Relaxed point defects in Ga2P4Mg5In4O24 (C2/m)

Each is one defect in a periodic cell, named by the atoms that it adds and removes. Nearby atoms may have rearranged, and its site needn't be the most stable one. Unless it was free, the lattice is the bulk crystal's, which may come from another functional.

One interstitial H atom (Ga4HIn8Mg10O48P8, charge +1), loosely relaxed in r2SCAN+rVV10:
79
Lattice="4.138 -8.5961 -0.0663 8.1378 0 5.8087 -8.4142 0 6.0739" pbc="T T T"
O 4.312 -6.951 1.333
P 1.11 -2.898 1.396
O 0.177 -1.64 1.401
O 0.271 -4.177 1.458
In 2.163 -7.029 1.597
H 1.064 -0.005 2.325
O 6.137 -5.727 2.591
O 2.002 -2.867 2.659
O 1.921 0 2.792
Mg 4.062 -3.069 2.906
O 2.016 -8.593 3.004
Mg -0.065 -5.523 2.979
O 1.997 -5.682 3.239
O -2.141 -2.897 3.312
In -2.287 -7.023 4.348
In 5.962 -6.956 4.308
O 8.066 -7.011 4.326
O 3.721 -4.378 4.444
O 7.841 -4.226 4.372
P 7.021 -2.934 4.429
In 1.824 -1.636 4.374
O 3.928 -1.586 4.388
Ga 4.974 0 4.407
O -0.163 -7.005 4.48
O 3.839 -6.899 4.497
P 2.887 -5.665 4.5
O -0.406 -4.205 4.507
Ga -3.261 -0.002 4.535
P -1.248 -2.926 4.568
O -0.299 -1.687 4.567
O -4.301 -1.593 4.551
O 10.257 -5.717 5.608
O 5.968 -8.593 5.714
O 1.985 -5.719 5.741
O 6.117 -2.87 5.67
Mg 8.162 -5.576 5.824
O -2.15 -2.884 5.811
O 10.274 -8.594 5.88
Mg -0.129 -5.59 5.944
Mg 4.021 -3.006 5.889
O -6.472 -0.002 5.928
Mg -4.262 -3.018 6.012
Mg -0.139 0 5.958
O 6.032 -5.681 6.055
O 1.893 -2.914 6.119
O -2.103 -0.002 6.105
O -2.258 -5.729 6.168
O -6.394 -2.866 6.235
Ga 7.155 -8.589 7.297
O 8.17 -6.985 7.288
O 4.178 -6.894 7.264
P 5.111 -5.654 7.288
O 4.277 -4.373 7.341
O 0.04 -1.703 7.328
Ga -5.186 -0.005 7.345
O -0.1 -7.008 7.416
P -3.169 -5.694 7.402
O 0.135 -4.226 7.404
P 0.971 -2.944 7.352
O 4.031 -1.594 7.354
O -4.007 -4.413 7.463
O -4.236 -1.602 7.482
In 6.163 -1.561 7.473
In 2.04 -7.026 7.55
In -2.097 -1.573 7.616
O 6.009 -5.673 8.54
O 1.869 -2.923 8.604
O 1.865 0 8.818
Mg -0.216 -5.543 8.916
Mg 3.936 -3.056 8.859
O -2.294 -0.003 9.02
O 1.841 -5.696 9.19
O -2.296 -2.913 9.25
In 1.714 -1.575 10.222
O 3.697 -6.897 10.431
P 2.747 -5.666 10.44
O 3.576 -4.381 10.379
O -0.44 -1.706 10.491
Mg -0.346 -0.001 11.729

One interstitial H atom (Ga4HIn8Mg10O48P8, charge -1), relaxed in r2SCAN+rVV10:
79
Lattice="4.138 -8.5961 -0.0663 8.1378 0 5.8087 -8.4142 0 6.0739" pbc="T T T"
O 4.285 -6.934 1.334
O 0.26 -4.209 1.433
P 1.093 -2.92 1.385
O 0.141 -1.694 1.399
In 2.145 -7.053 1.64
O 6.118 -5.677 2.581
O 1.979 -2.931 2.65
O 2.118 -0.003 2.808
Mg 4.075 -3.107 2.912
Mg -0.077 -5.492 2.966
O 1.882 -8.595 3.07
O 2.019 -5.667 3.229
O -2.121 -2.923 3.296
In 5.996 -7.054 4.172
In 1.854 -1.545 4.238
In -2.294 -7.039 4.343
O 8.107 -6.984 4.349
O -0.193 -6.874 4.393
O 3.739 -4.39 4.445
O 7.86 -4.22 4.382
P 7.022 -2.935 4.438
O 3.968 -1.618 4.413
Ga 4.956 -0.004 4.406
O 3.856 -6.906 4.479
P 2.905 -5.678 4.493
O -0.384 -4.174 4.508
O -4.327 -1.722 4.458
O -0.288 -1.664 4.542
Ga 0.758 -8.594 4.601
P -1.23 -2.901 4.559
O 10.259 -5.73 5.615
O 6.007 -8.593 5.707
O 1.997 -5.718 5.727
O 6.122 -2.881 5.68
Mg 8.14 -5.601 5.812
O -2.141 -2.867 5.792
Mg 4.062 -8.589 5.927
Mg -0.141 -5.582 5.941
Mg 3.997 -2.998 5.875
O -6.585 -0.005 5.872
O 6.014 -5.718 6.007
Mg -4.274 -3.015 6.011
H -4.296 -0.01 6
O 6.124 -0.005 5.979
O 2.156 -8.591 6.079
O 1.876 -2.868 6.072
O -2.274 -5.731 6.16
O -6.412 -2.879 6.227
P 5.113 -5.666 7.249
O 8.167 -6.981 7.274
O 4.169 -6.893 7.265
O 4.275 -4.382 7.306
P 0.972 -2.912 7.313
O 0.039 -1.675 7.33
O 4.028 -1.615 7.337
Ga 3.039 0.001 7.347
P -3.187 -5.698 7.392
O -4.032 -4.424 7.444
O 0.121 -4.182 7.374
Ga -5.172 -0.003 7.354
In 2.013 -7.038 7.546
O -0.086 -6.879 7.491
In 6.14 -1.544 7.516
O -4.22 -1.723 7.562
In -2.12 -1.56 7.612
O 5.997 -5.669 8.509
O 1.862 -2.919 8.572
O 6.026 -8.595 8.725
Mg 3.923 -3.103 8.841
Mg -0.203 -5.496 8.919
O -2.303 -0.003 9.038
O 1.857 -5.676 9.189
O -2.277 -2.931 9.252
In 1.712 -1.559 10.218
O 3.681 -6.92 10.426
P 2.748 -5.684 10.447
O 3.597 -4.414 10.387
O -0.449 -1.708 10.493
Mg -0.351 -0.01 11.821

One interstitial H atom (Ga8HIn16Mg20O96P16, atomic moments summing to 0.8 μB), loosely relaxed in r2SCAN+rVV10:
157
Lattice="4.2762 8.5961 -6.0076 4.2762 -8.5961 -6.0076 -7.9996 0 -11.7501" pbc="T T T"
O -1.601 0 -20.698
O -1.591 -2.907 -20.463
O -1.591 2.907 -20.463
P -0.695 -2.922 -19.206
O 0.251 -1.69 -19.206
O 0.251 1.691 -19.206
P -0.695 2.923 -19.206
O -1.602 -2.883 -17.968
O 2.383 0 -17.972
O -1.602 2.884 -17.967
Mg 0.415 0 -17.824
O -1.553 0 -17.676
O -1.704 -5.719 -17.617
O -1.705 5.72 -17.617
O -3.563 -6.905 -16.379
P -2.615 -5.674 -16.381
O 0.691 -4.206 -16.38
P 1.525 -2.922 -16.443
O 0.579 -1.69 -16.442
Ga 3.562 0 -16.423
O 0.579 1.69 -16.442
P 1.525 2.922 -16.443
O 0.691 4.206 -16.379
P -2.615 5.675 -16.38
O -3.563 6.906 -16.379
O -3.444 -4.386 -16.322
O -3.686 -1.604 -16.289
Ga -4.708 0 -16.294
O -3.686 1.604 -16.289
O -3.444 4.386 -16.323
In -1.561 -1.567 -16.167
In -1.561 1.568 -16.167
O 2.421 -2.907 -15.185
O 2.421 2.907 -15.185
O -1.723 -5.688 -15.119
O -1.723 5.688 -15.119
O 2.431 0 -14.951
O 6.533 0 -14.885
Mg 0.347 -5.519 -14.843
Mg -3.793 -3.078 -14.798
O -1.731 0 -14.758
Mg -3.793 3.078 -14.798
Mg 0.347 5.518 -14.842
O -1.724 -2.908 -14.522
O -1.723 2.908 -14.522
In -1.885 -7.028 -13.474
In 2.257 -1.565 -13.545
In 2.257 1.566 -13.545
In -1.885 7.028 -13.474
O 0.24 -6.992 -13.351
In -6.026 -1.561 -13.418
O 4.381 -1.605 -13.423
Ga 5.396 0 -13.417
In -6.025 1.561 -13.418
O 4.381 1.605 -13.423
O 0.24 6.993 -13.351
O -4.138 -4.389 -13.261
O -0.002 -4.21 -13.319
P -0.832 -2.922 -13.26
O 0.116 -1.691 -13.262
O -3.891 -1.635 -13.325
Ga -2.859 0.001 -13.299
O -3.891 1.635 -13.324
O 0.116 1.691 -13.262
P -0.831 2.922 -13.26
O -0.002 4.21 -13.318
O -4.138 4.39 -13.261
O 2.398 -5.714 -12.088
O 2.398 5.714 -12.088
O -1.742 -2.877 -12.024
O 2.255 0 -12.029
Mg 8.53 0 -12.036
O -1.741 2.877 -12.024
Mg 0.277 -5.594 -11.879
Mg 4.414 -3.002 -11.949
O -6.078 0.001 -11.902
Mg 0.298 0 -11.863
O 6.573 0 -11.869
Mg 4.415 3.003 -11.949
Mg 0.277 5.595 -11.879
Mg -3.861 -3.009 -11.816
H -3.889 -0.021 -11.836
Mg -3.861 3.009 -11.816
O -1.844 -5.713 -11.673
O 2.295 -2.885 -11.74
O -1.647 0 -11.73
O 2.295 2.885 -11.74
O -1.844 5.713 -11.673
O 4.692 -4.383 -10.508
P 1.39 -2.929 -10.5
O 0.445 -1.699 -10.495
O 4.448 -1.604 -10.475
Ga 3.433 0 -10.481
O 4.447 1.605 -10.475
O 0.445 1.699 -10.495
P 1.39 2.93 -10.5
O 4.692 4.384 -10.508
O 0.308 -6.995 -10.408
O 0.557 -4.215 -10.438
In 6.572 -1.565 -10.353
In 6.572 1.566 -10.353
O 0.557 4.216 -10.438
O 0.308 6.995 -10.408
In 2.437 -7.033 -10.285
O -3.831 -1.635 -10.308
Ga -4.859 0.001 -10.33
O -3.831 1.634 -10.31
In 2.437 7.034 -10.285
In -1.697 -1.562 -10.215
In -1.698 1.561 -10.215
O 2.286 -2.911 -9.242
O 2.286 2.911 -9.242
Mg 4.346 -3.064 -8.979
O 2.296 0 -9.013
Mg 4.346 3.064 -8.98
Mg 0.207 -5.532 -8.911
O -5.991 0 -8.874
Mg 0.207 5.532 -8.911
O -1.886 0 -8.811
O 2.267 -5.685 -8.649
O -1.866 -2.911 -8.577
O -1.866 2.911 -8.577
O 2.267 5.685 -8.649
In 2.117 -1.563 -7.606
In 2.116 1.563 -7.606
O 3.996 -4.381 -7.453
O 4.245 -1.601 -7.483
Ga 5.267 0 -7.475
O 4.245 1.601 -7.483
O 3.996 4.381 -7.453
O 4.108 -6.897 -7.396
P 3.163 -5.666 -7.391
O -0.139 -4.213 -7.383
O -0.139 4.213 -7.383
P 3.162 5.666 -7.391
O 4.108 6.897 -7.396
P -0.971 -2.926 -7.32
O -0.024 -1.694 -7.322
Ga -3.014 0 -7.339
O -0.024 1.694 -7.322
P -0.971 2.926 -7.32
O 2.258 -5.711 -6.151
O 2.258 5.711 -6.151
O 2.108 0 -6.09
Mg 4.276 -3.001 -6.012
Mg 4.276 3.001 -6.012
Mg 0.138 0 -5.942
O 2.155 -2.882 -5.802
O -1.831 0 -5.793
O 2.155 2.882 -5.802
P 1.248 -2.926 -4.563
O 0.301 -1.694 -4.561
O 0.301 1.694 -4.561
P 1.248 2.926 -4.563
O 2.143 -2.91 -3.306
O 2.143 2.911 -3.306
O 2.164 0 -3.072
